Relaxed crystal structures

Ag2InAlSeS3 (P1), relaxed in r2SCAN:
{"group": "P1", "cell": {"a": 5.92, "b": 5.835, "c": 6.888, "alpha": 114.84, "beta": 115.91, "gamma": 90.15}, "sites": [["Ag", "1a", 0, 0, 0], ["Ag", "1a", 0.2011, 0.7272, 0.4643], ["In", "1a", 0.73, 0.254, 0.4858], ["Al", "1a", 0.4743, 0.5108, 0.9903], ["Se", "1a", 0.5902, 0.1496, 0.7503], ["S", "1a", 0.1261, 0.6077, 0.7512], ["S", "1a", 0.3786, 0.3914, 0.2234], ["S", "1a", 0.811, 0.8571, 0.218]]}

Cu2InAlTeS3 (P1), relaxed in r2SCAN:
{"group": "P1", "cell": {"a": 5.57, "b": 5.598, "c": 6.817, "alpha": 113.56, "beta": 114.3, "gamma": 90.35}, "sites": [["Cu", "1a", 0, 0, 0], ["Cu", "1a", 0.1745, 0.7214, 0.4516], ["In", "1a", 0.7255, 0.2729, 0.4689], ["Al", "1a", 0.4528, 0.5386, 0.9945], ["Te", "1a", 0.5762, 0.1181, 0.7416], ["S", "1a", 0.1139, 0.6582, 0.7475], ["S", "1a", 0.3219, 0.397, 0.2152], ["S", "1a", 0.8361, 0.8625, 0.216]]}

Cu2InGaSeS3 (P1), relaxed in r2SCAN:
{"group": "P1", "cell": {"a": 5.486, "b": 5.485, "c": 6.71, "alpha": 113.86, "beta": 114.1, "gamma": 90.19}, "sites": [["Cu", "1a", 0, 0, 0], ["Cu", "1a", 0.2061, 0.7323, 0.4712], ["In", "1a", 0.7328, 0.2594, 0.483], ["Ga", "1a", 0.4751, 0.5136, 0.9898], ["Se", "1a", 0.5934, 0.115, 0.7483], ["S", "1a", 0.1253, 0.6516, 0.7504], ["S", "1a", 0.3354, 0.3896, 0.2242], ["S", "1a", 0.8587, 0.8588, 0.2242]]}

Cu2GaAlSeS3 (P1), relaxed in r2SCAN:
{"group": "P1", "cell": {"a": 5.383, "b": 5.37, "c": 6.54, "alpha": 114.13, "beta": 114.53, "gamma": 90.04}, "sites": [["Cu", "1a", 0, 0, 0], ["Cu", "1a", 0.208, 0.7368, 0.4709], ["Ga", "1a", 0.7329, 0.2626, 0.4841], ["Al", "1a", 0.4745, 0.5184, 0.9924], ["Se", "1a", 0.6024, 0.1302, 0.7396], ["S", "1a", 0.1075, 0.6317, 0.7384], ["S", "1a", 0.3576, 0.3843, 0.2343], ["S", "1a", 0.8467, 0.881, 0.2346]]}

Ag2InGaSeS3 (P1), relaxed in r2SCAN:
{"group": "P1", "cell": {"a": 5.931, "b": 5.837, "c": 6.921, "alpha": 114.83, "beta": 115.83, "gamma": 90.11}, "sites": [["Ag", "1a", 0, 0, 0], ["Ag", "1a", 0.1999, 0.7216, 0.4632], ["In", "1a", 0.7308, 0.2508, 0.4841], ["Ga", "1a", 0.475, 0.5064, 0.9872], ["Se", "1a", 0.5895, 0.1417, 0.7451], ["S", "1a", 0.1231, 0.6076, 0.749], ["S", "1a", 0.3783, 0.3884, 0.2247], ["S", "1a", 0.8164, 0.8564, 0.2189]]}
